Relaxed structures from a DFT study of Ni on Si's site at the C core of the basal 30° Shockley partial in SiC (P63mc)

They can include metastable forms and reference structures, such as a clean host or a free molecule. Learned potentials proposed many of the starting structures, and made any amorphous part.

The defect in the dipole's cell (C448NiSi447), relaxed in r2SCAN:
896
Lattice="19.1785 -20.1684 -0.681 18.2296 20.1684 0.7312 0 0 12.3107" pbc="T T T"
Si 17.139 0.308 0.037
Si 20.816 -2.2 0.137
C 15.391 -0.337 0.094
C 17.271 -17.958 0.191
Si 20.836 -17.332 0.193
C 20.887 -15.442 0.247
C 20.897 -5.353 0.245
Si 19.105 -4.73 0.235
C 19.051 -2.835 0.165
C 24.431 -2.799 0.187
Si 15.489 -2.227 0.204
Si 26.208 -2.137 0.197
Ni 11.915 0.359 0.197
C 15.552 -15.436 0.286
Si 19.113 -14.809 0.259
C 19.141 -12.914 0.291
C 24.499 -12.922 0.311
Si 15.585 -12.29 0.327
Si 20.924 -12.289 0.291
C 15.593 -10.407 0.328
C 20.932 -10.398 0.303
Si 17.37 -9.774 0.305
Si 22.713 -9.761 0.323
C 17.363 -7.882 0.289
C 22.706 -7.86 0.317
Si 15.584 -7.266 0.305
Si 20.918 -7.244 0.286
C 15.565 -5.382 0.28
Si 13.785 -4.765 0.324
Si 24.473 -4.695 0.279
C 13.746 -2.878 0.298
Si 10.297 -2.296 0.35
C 13.806 -12.906 0.366
C 10.257 -10.393 0.43
C 26.286 -10.399 0.381
Si 12.037 -9.778 0.38
Si 28.07 -9.765 0.447
C 12.034 -7.897 0.363
Si 10.255 -7.289 0.423
Si 26.285 -7.209 0.39
C 10.255 -5.418 0.429
C 26.281 -5.298 0.358
C 28.066 -7.854 0.474
Si 8.493 -4.776 0.5
Si 29.896 -4.698 0.542
C 8.513 -2.886 0.538
C 31.674 -5.35 0.595
C 29.941 -2.801 0.603
Si 8.69 0.292 0.602
C 3.227 -2.842 0.666
Si 5.006 -2.218 0.652
Si 31.755 -2.192 0.689
C 5.084 -0.323 0.748
C 31.881 -0.297 0.836
Si 3.331 0.314 0.776
Si 35.423 0.321 0.837
Si 30.142 0.344 0.91
C 3.427 2.204 0.87
Si 7.047 2.8 0.931
C 8.846 2.143 0.973
C 30.202 2.242 1.025
Si 33.74 2.844 0.961
C 7.085 4.695 0.989
Si 5.299 5.344 0.961
Si 7.108 7.866 1.036
Si 28.479 2.971 1.142
Si 10.688 5.296 1.105
Si 32.017 5.373 1.07
C 10.687 7.213 1.115
C 12.483 4.665 1.23
C 28.49 4.826 1.164
Si 26.709 5.419 1.241
C 26.708 7.297 1.233
Si 12.469 7.852 1.196
Si 28.487 7.903 1.174
C 12.464 9.753 1.21
Si 24.927 10.4 1.229
C 24.931 12.282 1.226
Si 12.473 12.923 1.245
C 24.996 2.252 1.316
Si 12.504 2.748 1.316
C 23.18 4.753 1.321
Si 16.073 5.346 1.319
Si 21.402 5.372 1.341
C 16.051 7.243 1.276
C 21.383 7.264 1.307
Si 17.826 7.875 1.3
Si 23.153 7.897 1.284
C 17.817 9.764 1.289
C 23.15 9.777 1.266
Si 14.248 10.389 1.257
Si 19.596 10.399 1.291
C 14.254 12.29 1.279
C 19.605 12.293 1.299
Si 17.828 12.915 1.307
Si 23.161 12.91 1.271
C 17.855 14.805 1.338
C 23.179 14.794 1.303
Si 16.083 15.438 1.337
Si 21.414 15.432 1.337
Si 25.071 0.353 1.437
C 14.324 2.166 1.408
C 19.701 2.214 1.427
Si 17.911 2.834 1.424
Si 23.221 2.864 1.372
C 17.861 4.724 1.354
C 16.135 17.334 1.399
Si 17.925 17.964 1.416
C 23.34 -0.297 1.527
Si 19.803 0.319 1.537
C 18.006 19.859 1.494
C 18.056 -0.325 1.579
Si 14.43 0.262 1.603
C 19.932 -17.959 1.718
Si 18.167 -17.329 1.738
C 16.394 -2.853 1.743
C 21.729 -2.822 1.698
Si 18.149 -2.213 1.693
Si 23.5 -2.181 1.691
C 18.215 -15.44 1.793
Si 16.446 -14.807 1.824
Si 21.791 -14.814 1.796
C 21.818 -12.915 1.828
Si 18.252 -12.291 1.835
Si 23.604 -12.291 1.849
C 18.261 -10.404 1.842
Si 20.039 -9.768 1.839
C 20.032 -7.873 1.826
Si 18.249 -7.255 1.821
C 18.227 -5.368 1.786
C 23.581 -5.333 1.82
Si 16.442 -4.746 1.802
Si 21.782 -4.718 1.778
C 27.207 -2.72 1.816
C 12.694 -0.475 1.785
C 16.471 -12.915 1.856
Si 12.924 -12.278 1.916
C 12.928 -10.401 1.911
C 23.609 -10.394 1.868
Si 14.703 -9.776 1.871
Si 25.392 -9.757 1.911
C 14.697 -7.887 1.853
C 25.387 -7.846 1.918
Si 12.915 -7.273 1.892
Si 23.597 -7.229 1.861
C 12.899 -5.39 1.881
Si 27.191 -4.653 1.903
Si 12.852 -2.286 1.858
Si 9.364 -9.776 1.978
C 9.364 -7.9 1.967
Si 7.593 -7.274 2.024
Si 28.966 -7.223 2.031
C 7.604 -5.395 2.046
C 28.976 -5.317 2.05
Si 11.116 -4.769 1.955
C 11.074 -2.849 1.968
Si 5.845 -4.746 2.107
Si 7.68 -2.249 2.119
Si 29.052 -2.159 2.144
Si 32.583 -4.722 2.158
C 5.888 -2.85 2.163
C 32.634 -2.825 2.227
Si 2.352 -2.208 2.215
C 7.845 -0.355 2.194
Si 34.434 -2.201 2.265
C 2.425 -0.312 2.292
Si 0.67 0.319 2.314
Si 6.034 0.294 2.276
Si 27.635 0.549 2.348
C 34.523 -0.306 2.365
Si 32.763 0.329 2.401
C 6.127 2.18 2.438
Si 4.344 2.823 2.426
C 29.274 -0.293 2.455
C 32.845 2.218 2.495
C 4.393 4.716 2.484
Si 9.78 2.729 2.607
Si 31.092 2.86 2.566
C 9.789 4.647 2.615
C 31.125 4.749 2.615
Si 7.998 5.313 2.552
C 8.006 7.225 2.579
Si 9.791 7.851 2.645
C 27.619 2.368 2.705
Si 29.369 5.417 2.695
C 13.37 7.221 2.747
C 29.376 7.294 2.705
C 9.786 9.757 2.674
Si 11.569 10.393 2.74
Si 25.85 2.917 2.825
C 25.826 4.791 2.798
Si 13.387 5.314 2.78
Si 24.053 5.396 2.844
C 18.72 7.254 2.846
C 24.042 7.282 2.82
Si 15.151 7.861 2.802
Si 20.492 7.884 2.844
Si 25.817 7.903 2.778
C 15.142 9.756 2.801
C 20.486 9.77 2.828
C 25.815 9.777 2.76
Si 16.924 10.392 2.825
Si 22.262 10.403 2.809
C 11.569 12.301 2.768
C 16.932 12.29 2.84
C 22.269 12.292 2.812
Si 15.153 12.915 2.828
Si 20.497 12.915 2.839
C 11.599 2.108 2.873
C 22.353 2.229 2.93
Si 15.227 2.81 2.939
C 15.184 4.703 2.855
C 20.525 4.735 2.891
Si 18.742 5.359 2.885
C 15.18 14.807 2.86
C 20.52 14.802 2.87
Si 18.752 15.436 2.887
C 18.799 17.33 2.945
C 26.053 -0.247 2.99
Si 22.443 0.335 3.047
C 17.029 2.2 2.971
Si 20.573 2.846 2.951
C 15.405 -0.347 3.144
C 20.697 -0.312 3.095
Si 17.145 0.304 3.092
C 19.05 -2.835 3.246
Si 20.813 -2.2 3.217
C 17.271 -17.957 3.268
Si 20.837 -17.333 3.269
C 20.887 -15.442 3.325
Si 19.113 -14.81 3.337
C 20.896 -5.354 3.325
Si 19.105 -4.73 3.314
C 24.447 -2.786 3.263
Si 15.493 -2.236 3.275
Si 26.236 -2.117 3.281
Si 11.794 0.216 3.3
C 15.553 -15.436 3.363
C 13.806 -12.906 3.444
C 19.141 -12.915 3.369
C 24.498 -12.921 3.389
Si 15.585 -12.291 3.403
Si 20.924 -12.289 3.368
C 15.593 -10.407 3.403
C 20.932 -10.398 3.381
Si 17.371 -9.776 3.382
Si 22.713 -9.762 3.4
C 12.034 -7.898 3.442
C 17.366 -7.885 3.365
C 22.705 -7.861 3.395
Si 15.587 -7.27 3.383
Si 20.918 -7.244 3.364
C 15.571 -5.39 3.357
C 26.283 -5.298 3.434
Si 13.792 -4.783 3.407
Si 24.479 -4.689 3.356
C 13.76 -2.912 3.374
C 10.256 -10.392 3.509
C 26.287 -10.401 3.458
Si 12.037 -9.779 3.457
Si 28.07 -9.766 3.523
Si 10.254 -7.292 3.493
Si 26.285 -7.209 3.467
C 10.25 -5.422 3.502
C 28.067 -7.854 3.551
Si 8.48 -4.79 3.59
Si 29.894 -4.699 3.624
Si 10.234 -2.325 3.609
C 31.673 -5.35 3.673
C 8.477 -2.917 3.65
C 3.226 -2.842 3.736
C 29.937 -2.803 3.693
Si 5.006 -2.219 3.719
Si 31.75 -2.187 3.774
C 5.089 -0.323 3.79
Si 3.333 0.313 3.832
Si 8.602 0.264 3.846
C 31.861 -0.294 3.932
Si 35.425 0.321 3.914
C 3.429 2.203 3.944
Si 30.103 0.352 4.005
Si 7.037 2.806 4.017
Si 33.74 2.845 4.038
Si 5.298 5.346 4.039
C 8.813 2.141 4.076
C 30.205 2.24 4.11
C 7.081 4.698 4.069
Si 32.018 5.373 4.148
Si 7.11 7.863 4.113
C 10.219 -0.516 4.175
Si 28.474 2.927 4.229
C 28.485 4.802 4.246
Si 10.697 5.297 4.185
C 10.688 7.212 4.192
C 12.497 4.678 4.312
Si 26.711 5.414 4.319
C 26.708 7.294 4.31
Si 12.471 7.849 4.272
Si 28.486 7.905 4.253
C 12.464 9.751 4.286
C 23.15 9.777 4.343
Si 14.248 10.388 4.334
Si 24.927 10.401 4.306
C 24.932 12.284 4.302
Si 12.473 12.923 4.322
Si 23.161 12.911 4.346
C 24.996 2.261 4.39
Si 12.532 2.782 4.404
Si 23.221 2.865 4.446
C 17.86 4.722 4.431
C 23.18 4.753 4.398
Si 16.07 5.342 4.395
Si 21.402 5.373 4.417
C 16.049 7.241 4.352
C 21.383 7.265 4.385
Si 17.825 7.873 4.377
Si 23.153 7.897 4.361
C 17.817 9.763 4.367
Si 19.596 10.398 4.368
C 14.253 12.29 4.356
C 19.605 12.292 4.377
Si 17.829 12.914 4.384
C 17.855 14.804 4.416
C 23.179 14.795 4.374
Si 16.083 15.438 4.415
Si 21.414 15.433 4.412
Si 25.111 0.37 4.498
C 14.352 2.183 4.488
C 19.699 2.214 4.505
Si 17.909 2.832 4.501
C 16.136 17.333 4.476
Si 17.926 17.964 4.494
C 23.36 -0.288 4.588
Si 19.794 0.319 4.617
C 18.006 19.859 4.573
C 18.039 -0.322 4.661
Si 14.535 0.288 4.669
C 19.934 -17.96 4.795
Si 18.168 -17.33 4.815
C 16.388 -2.848 4.826
C 21.733 -2.82 4.774
Si 18.144 -2.211 4.773
Si 23.504 -2.173 4.764
C 12.85 -0.379 4.776
C 18.216 -15.441 4.871
Si 16.446 -14.807 4.902
Si 21.788 -14.81 4.874
C 16.47 -12.914 4.934
C 21.816 -12.913 4.905
Si 18.251 -12.291 4.914
Si 23.605 -12.292 4.927
C 18.26 -10.404 4.92
C 23.609 -10.394 4.946
Si 14.708 -9.781 4.949
Si 20.038 -9.768 4.917
C 14.707 -7.899 4.931
C 20.03 -7.873 4.905
Si 18.247 -7.255 4.899
Si 23.598 -7.229 4.937
C 18.225 -5.367 4.865
C 23.583 -5.333 4.895
Si 16.439 -4.743 4.881
Si 21.784 -4.716 4.855
C 27.198 -2.73 4.897
Si 12.88 -2.275 4.901
Si 12.924 -12.277 4.994
C 12.929 -10.4 4.989
Si 25.393 -9.757 4.988
C 9.366 -7.893 5.047
C 25.388 -7.845 4.996
Si 12.931 -7.295 4.972
C 12.928 -5.432 4.962
Si 11.157 -4.845 5.028
Si 27.189 -4.657 4.981
C 11.17 -3.016 5.033
Si 9.366 -9.773 5.057
Si 7.59 -7.278 5.105
Si 28.965 -7.224 5.108
C 7.593 -5.405 5.13
C 28.974 -5.321 5.128
Si 5.832 -4.755 5.186
Si 32.585 -4.723 5.235
C 5.847 -2.868 5.245
Si 7.606 -2.25 5.202
Si 29.023 -2.148 5.223
C 32.639 -2.828 5.302
Si 2.359 -2.208 5.293
Si 34.436 -2.201 5.342
C 7.617 -0.356 5.296
C 2.442 -0.312 5.368
C 34.53 -0.307 5.44
Si 0.678 0.318 5.392
Si 5.931 0.306 5.367
C 29.162 -0.262 5.516
Si 32.775 0.33 5.47
C 6.1 2.191 5.518
Si 4.333 2.834 5.505
C 32.849 2.22 5.573
Si 31.096 2.862 5.641
C 4.387 4.723 5.562
Si 8.001 5.314 5.629
Si 9.798 2.743 5.675
C 9.794 4.655 5.692
C 31.126 4.75 5.692
C 8.006 7.225 5.657
Si 9.791 7.851 5.723
C 27.59 2.372 5.779
Si 29.371 5.419 5.764
C 13.371 7.227 5.827
C 29.377 7.295 5.78
C 9.786 9.757 5.751
C 25.816 9.779 5.838
Si 11.569 10.393 5.816
C 11.569 12.301 5.846
C 10.244 -0.52 5.908
C 11.633 2.151 5.938
Si 25.835 2.928 5.9
C 15.185 4.71 5.938
C 25.82 4.797 5.878
Si 13.389 5.322 5.863
Si 24.049 5.4 5.922
C 18.72 7.254 5.922
C 24.041 7.284 5.898
Si 15.152 7.863 5.88
Si 20.493 7.884 5.921
Si 25.817 7.904 5.855
C 15.143 9.757 5.879
C 20.486 9.771 5.906
Si 16.925 10.393 5.903
Si 22.263 10.403 5.887
C 16.933 12.29 5.918
C 22.271 12.293 5.889
Si 15.154 12.915 5.905
Si 20.498 12.916 5.916
C 15.181 14.807 5.938
C 20.522 14.803 5.947
C 25.946 -0.284 6.047
C 22.357 2.23 6.007
Si 15.23 2.82 6.023
Si 20.574 2.846 6.028
C 20.526 4.735 5.968
Si 18.743 5.359 5.962
Si 18.753 15.437 5.964
C 18.802 17.332 6.022
Si 22.454 0.335 6.116
Si 27.589 0.553 6.142
C 17.03 2.204 6.055
C 20.703 -0.311 6.169
Si 11.866 0.263 6.211
Si 17.141 0.309 6.191
C 17.271 -17.958 6.346
Si 20.835 -17.332 6.348
C 19.051 -2.834 6.323
C 24.431 -2.799 6.342
Si 20.816 -2.199 6.294
C 15.393 -0.332 6.254
C 15.552 -15.436 6.441
C 20.886 -15.442 6.402
Si 19.113 -14.809 6.415
C 19.14 -12.914 6.447
Si 20.924 -12.289 6.446
C 17.363 -7.881 6.444
Si 20.918 -7.244 6.441
C 15.563 -5.378 6.437
C 20.897 -5.353 6.401
Si 19.105 -4.729 6.391
Si 24.473 -4.695 6.435
Si 15.491 -2.221 6.362
Si 26.208 -2.137 6.353
C 13.806 -12.906 6.522
C 24.5 -12.924 6.466
Si 15.585 -12.29 6.483
C 15.593 -10.406 6.485
C 20.932 -10.398 6.459
C 26.287 -10.4 6.536
Si 12.037 -9.778 6.537
Si 17.369 -9.774 6.46
Si 22.713 -9.761 6.478
C 12.033 -7.897 6.522
C 22.706 -7.86 6.473
Si 15.583 -7.263 6.461
Si 26.284 -7.209 6.545
C 26.281 -5.298 6.513
Si 13.783 -4.76 6.482
C 13.743 -2.867 6.455
Si 10.252 -2.321 6.502
C 10.257 -10.393 6.586
Si 28.07 -9.765 6.601
C 28.066 -7.853 6.629
Si 10.254 -7.288 6.58
C 10.251 -5.416 6.586
C 31.674 -5.35 6.75
Si 8.482 -4.785 6.656
Si 29.896 -4.698 6.697
C 8.489 -2.907 6.695
Si 8.668 0.249 6.747
C 3.224 -2.844 6.821
C 29.941 -2.801 6.758
Si 5.002 -2.22 6.807
Si 31.755 -2.192 6.844
C 5.076 -0.325 6.904
Si 3.328 0.314 6.931
C 31.881 -0.297 6.992
Si 35.424 0.32 6.992
C 3.425 2.204 7.024
Si 30.143 0.344 7.065
C 8.843 2.119 7.132
Si 7.048 2.792 7.085
Si 33.74 2.844 7.116
C 7.087 4.689 7.144
Si 5.301 5.341 7.115
C 30.202 2.242 7.181
Si 32.017 5.373 7.226
Si 7.11 7.865 7.191
Si 28.479 2.971 7.298
C 28.49 4.826 7.319
Si 10.695 5.302 7.265
C 10.688 7.216 7.271
Si 12.471 7.856 7.349
Si 28.487 7.903 7.33
C 12.494 4.688 7.396
Si 26.709 5.42 7.396
C 16.051 7.246 7.43
C 26.707 7.297 7.388
Si 23.153 7.897 7.439
C 12.464 9.756 7.364
C 17.818 9.765 7.444
C 23.149 9.777 7.421
Si 14.249 10.39 7.411
Si 19.597 10.399 7.446
Si 24.927 10.399 7.385
C 14.254 12.291 7.434
C 24.93 12.281 7.382
Si 12.473 12.923 7.4
Si 23.16 12.909 7.427
C 24.996 2.252 7.471
Si 12.52 2.79 7.488
Si 23.22 2.865 7.527
C 17.863 4.725 7.509
C 23.18 4.753 7.477
Si 16.075 5.349 7.473
Si 21.402 5.372 7.496
C 21.382 7.264 7.463
Si 17.827 7.875 7.454
C 19.605 12.293 7.454
Si 17.829 12.915 7.462
C 17.855 14.805 7.494
C 23.177 14.793 7.458
Si 16.083 15.438 7.492
Si 21.413 15.432 7.493
Si 25.071 0.353 7.593
C 14.335 2.191 7.571
C 19.702 2.215 7.583
Si 17.913 2.836 7.579
C 16.135 17.334 7.554
Si 17.926 17.964 7.572
C 18.051 -0.322 7.739
C 23.34 -0.297 7.683
Si 19.801 0.32 7.694
C 18.007 19.859 7.65
Si 23.5 -2.181 7.847
Si 14.442 0.3 7.762
C 19.932 -17.959 7.874
Si 18.167 -17.33 7.893
C 18.215 -15.44 7.948
C 18.224 -5.365 7.942
Si 21.782 -4.717 7.934
C 16.39 -2.844 7.903
C 21.729 -2.822 7.854
Si 18.147 -2.21 7.85
C 12.656 -0.346 7.865
Si 16.446 -14.807 7.98
Si 21.791 -14.814 7.95
C 16.471 -12.915 8.012
C 21.817 -12.915 7.983
Si 18.251 -12.29 7.991
Si 23.604 -12.291 8.003
C 18.26 -10.402 7.998
C 23.609 -10.394 8.022
Si 14.702 -9.773 8.027
Si 20.038 -9.767 7.995
C 14.695 -7.883 8.009
C 20.03 -7.871 7.982
Si 12.914 -7.267 8.048
Si 18.247 -7.253 7.976
Si 23.597 -7.228 8.016
C 12.896 -5.379 8.037
C 23.582 -5.333 7.976
Si 16.44 -4.739 7.958
C 27.207 -2.72 7.972
Si 12.827 -2.228 7.981
Si 12.924 -12.278 8.072
C 12.928 -10.401 8.067
Si 9.364 -9.776 8.134
Si 25.392 -9.756 8.065
C 9.363 -7.9 8.124
C 25.387 -7.845 8.073
Si 11.116 -4.759 8.108
Si 27.191 -4.653 8.058
C 11.069 -2.833 8.116
Si 7.591 -7.276 8.182
Si 28.966 -7.222 8.186
C 7.601 -5.399 8.206
C 28.976 -5.317 8.205
Si 5.842 -4.749 8.263
Si 32.583 -4.722 8.313
C 5.881 -2.854 8.321
Si 7.669 -2.257 8.275
Si 29.052 -2.159 8.299
C 32.634 -2.825 8.382
Si 2.353 -2.208 8.372
Si 34.434 -2.201 8.421
C 7.829 -0.364 8.35
Si 6.029 0.29 8.431
C 2.427 -0.313 8.45
C 34.523 -0.306 8.52
Si 0.672 0.319 8.472
Si 27.635 0.549 8.503
C 29.274 -0.293 8.61
Si 32.764 0.329 8.557
C 6.121 2.179 8.591
Si 4.342 2.822 8.579
C 4.392 4.716 8.638
C 32.846 2.218 8.651
Si 31.092 2.86 8.722
Si 7.996 5.317 8.706
C 8.005 7.228 8.734
Si 9.773 2.738 8.756
C 9.786 4.655 8.768
C 31.125 4.749 8.771
Si 9.79 7.856 8.799
C 9.786 9.76 8.829
C 27.619 2.368 8.861
Si 13.395 5.341 8.934
Si 29.369 5.417 8.851
C 13.375 7.239 8.902
C 29.376 7.294 8.861
Si 25.817 7.903 8.933
C 25.815 9.777 8.916
Si 11.569 10.394 8.895
C 11.57 12.302 8.924
C 11.595 2.145 9.02
Si 25.85 2.917 8.98
C 15.188 4.717 9.012
C 20.524 4.736 9.047
C 25.826 4.791 8.954
Si 18.742 5.36 9.041
Si 24.052 5.397 9
C 18.719 7.255 9.001
C 24.042 7.282 8.976
Si 15.154 7.868 8.957
Si 20.492 7.884 8.999
C 15.145 9.761 8.957
C 20.486 9.771 8.984
Si 16.926 10.395 8.981
Si 22.262 10.403 8.965
C 16.933 12.292 8.996
C 22.27 12.292 8.968
Si 15.154 12.915 8.983
Si 20.497 12.915 8.995
C 15.18 14.808 9.016
C 20.52 14.803 9.026
Si 18.752 15.436 9.043
C 26.053 -0.247 9.146
C 17.032 2.207 9.128
C 22.353 2.23 9.086
Si 15.234 2.827 9.098
Si 20.573 2.847 9.107
C 18.8 17.33 9.101
Si 22.443 0.335 9.203
C 15.383 -0.331 9.304
C 20.696 -0.311 9.251
Si 17.14 0.313 9.254
C 17.271 -17.958 9.423
Si 20.837 -17.333 9.424
C 19.049 -2.834 9.402
C 24.448 -2.786 9.418
Si 15.485 -2.22 9.431
Si 20.813 -2.199 9.373
Si 26.236 -2.117 9.436
C 15.553 -15.436 9.518
C 20.888 -15.442 9.48
Si 19.113 -14.81 9.492
C 19.141 -12.914 9.524
C 24.496 -12.919 9.544
Si 20.925 -12.289 9.523
C 20.932 -10.398 9.536
Si 17.369 -9.773 9.537
C 17.361 -7.879 9.52
Si 15.581 -7.261 9.538
Si 20.918 -7.244 9.519
C 15.56 -5.374 9.511
C 20.896 -5.353 9.48
Si 19.104 -4.729 9.469
Si 24.479 -4.688 9.512
C 13.734 -2.851 9.515
Si 11.776 0.28 9.464
C 13.806 -12.906 9.599
Si 15.585 -12.29 9.558
C 15.593 -10.406 9.559
C 26.286 -10.398 9.613
Si 12.037 -9.777 9.612
Si 22.713 -9.761 9.556
C 12.034 -7.895 9.596
C 22.705 -7.861 9.551
Si 10.254 -7.287 9.647
Si 26.285 -7.209 9.622
C 26.283 -5.298 9.589
Si 13.779 -4.752 9.557
C 10.256 -10.391 9.664
Si 28.07 -9.765 9.679
C 28.067 -7.853 9.706
C 10.251 -5.416 9.656
Si 8.481 -4.787 9.744
C 31.673 -5.35 9.828
Si 29.894 -4.699 9.78
C 8.482 -2.912 9.804
C 29.937 -2.803 9.848
Si 10.238 -2.31 9.758
C 3.228 -2.842 9.894
Si 5.009 -2.22 9.878
Si 31.75 -2.187 9.929
C 5.098 -0.325 9.953
Si 3.338 0.313 9.992
Si 8.601 0.273 9.986
C 31.861 -0.294 10.088
Si 35.425 0.321 10.07
C 3.43 2.203 10.1
Si 30.102 0.352 10.161
C 8.799 2.151 10.219
Si 7.029 2.811 10.165
Si 33.74 2.845 10.193
C 7.076 4.703 10.222
Si 5.295 5.348 10.193
C 10.225 -0.49 10.316
C 30.204 2.239 10.265
Si 10.693 5.31 10.337
Si 32.018 5.373 10.303
C 10.687 7.222 10.345
Si 7.107 7.867 10.268
Si 28.474 2.927 10.384
C 28.485 4.802 10.401
Si 12.472 7.855 10.428
Si 28.487 7.905 10.408
C 12.465 9.756 10.443
C 24.996 2.261 10.545
Si 12.521 2.825 10.537
C 12.5 4.712 10.455
Si 26.711 5.414 10.474
C 16.049 7.245 10.51
C 21.383 7.265 10.54
C 26.709 7.294 10.466
Si 17.826 7.875 10.533
Si 23.153 7.897 10.516
C 17.818 9.765 10.522
C 23.15 9.777 10.499
Si 14.249 10.391 10.49
Si 19.597 10.399 10.524
Si 24.927 10.401 10.462
C 14.254 12.292 10.512
C 19.605 12.293 10.533
C 24.931 12.284 10.459
Si 12.473 12.924 10.478
Si 17.829 12.915 10.54
Si 23.161 12.91 10.503
C 23.179 14.795 10.532
C 14.346 2.205 10.641
Si 23.221 2.866 10.602
C 17.86 4.724 10.588
C 23.18 4.754 10.554
Si 16.072 5.348 10.553
Si 21.402 5.373 10.573
C 17.855 14.805 10.572
Si 16.083 15.438 10.57
Si 21.414 15.433 10.569
C 16.136 17.333 10.632
Si 17.926 17.964 10.65
C 23.361 -0.288 10.743
Si 25.111 0.37 10.653
C 19.699 2.215 10.662
Si 17.91 2.835 10.659
C 18.007 19.859 10.729
C 18.036 -0.321 10.816
Si 14.52 0.319 10.846
Si 19.792 0.319 10.772
C 21.733 -2.819 10.929
Si 18.141 -2.21 10.927
Si 23.505 -2.173 10.919
C 12.812 -0.349 10.917
C 19.935 -17.96 10.951
Si 18.168 -17.331 10.971
C 18.216 -15.441 11.026
Si 21.788 -14.81 11.029
C 18.222 -5.365 11.019
Si 16.437 -4.74 11.035
Si 21.784 -4.716 11.01
C 16.383 -2.845 10.977
Si 16.446 -14.807 11.058
C 16.471 -12.914 11.089
C 21.816 -12.913 11.061
Si 12.924 -12.277 11.149
Si 18.251 -12.291 11.068
Si 23.604 -12.29 11.082
C 12.929 -10.399 11.143
C 18.259 -10.403 11.074
C 23.609 -10.393 11.101
Si 14.707 -9.779 11.104
Si 20.038 -9.768 11.072
Si 25.393 -9.756 11.144
C 14.706 -7.896 11.086
C 20.03 -7.872 11.06
Si 12.93 -7.289 11.124
Si 18.246 -7.254 11.054
Si 23.598 -7.228 11.092
C 12.927 -5.422 11.112
C 23.583 -5.333 11.05
Si 27.189 -4.657 11.137
C 27.198 -2.73 11.053
Si 12.861 -2.246 11.083
Si 9.366 -9.772 11.212
C 9.366 -7.892 11.201
C 25.388 -7.845 11.151
Si 11.156 -4.838 11.183
C 11.17 -3.008 11.185
Si 7.592 -7.275 11.261
Si 28.965 -7.224 11.264
C 7.597 -5.399 11.287
C 28.974 -5.321 11.283
Si 5.835 -4.753 11.342
Si 32.584 -4.723 11.39
C 5.856 -2.865 11.402
Si 2.36 -2.208 11.449
Si 7.618 -2.248 11.358
Si 29.023 -2.148 11.378
C 32.639 -2.828 11.458
Si 34.436 -2.201 11.497
C 7.649 -0.354 11.459
C 2.444 -0.312 11.525
Si 0.679 0.318 11.548
Si 5.948 0.308 11.53
C 34.529 -0.307 11.595
Si 32.775 0.33 11.626
C 29.162 -0.262 11.671
C 6.104 2.193 11.674
C 32.849 2.22 11.728
Si 4.334 2.834 11.661
C 4.387 4.723 11.717
Si 9.78 2.765 11.801
Si 31.096 2.862 11.796
C 9.78 4.675 11.84
C 31.126 4.75 11.847
Si 7.993 5.325 11.782
C 8.002 7.233 11.812
C 27.59 2.372 11.934
Si 29.371 5.419 11.92
C 29.377 7.295 11.935
Si 9.79 7.853 11.878
C 9.786 9.759 11.907
C 10.296 -0.472 11.989
C 11.584 2.205 12.003
C 25.82 4.797 12.033
Si 13.387 5.324 12.016
C 13.371 7.228 11.985
Si 15.151 7.864 12.037
Si 25.817 7.904 12.01
C 15.143 9.758 12.035
C 25.816 9.779 11.993
Si 11.569 10.394 11.973
Si 22.263 10.403 12.043
C 11.57 12.301 12.002
C 22.27 12.293 12.046
Si 25.836 2.928 12.055
C 15.184 4.712 12.096
C 20.526 4.735 12.124
Si 18.743 5.36 12.119
Si 24.049 5.4 12.077
C 18.72 7.254 12.079
C 24.041 7.284 12.053
Si 20.493 7.884 12.077
C 20.486 9.771 12.061
Si 16.925 10.393 12.059
C 16.933 12.29 12.073
Si 15.154 12.915 12.061
Si 20.498 12.916 12.072
C 15.181 14.807 12.093
C 20.522 14.804 12.104
Si 18.753 15.437 12.12
C 25.946 -0.285 12.202
C 17.027 2.204 12.21
C 22.357 2.23 12.162
Si 15.225 2.822 12.18
Si 20.575 2.846 12.184
C 18.803 17.332 12.178
C 20.704 -0.312 12.323
Si 22.454 0.335 12.27
Si 27.589 0.553 12.297
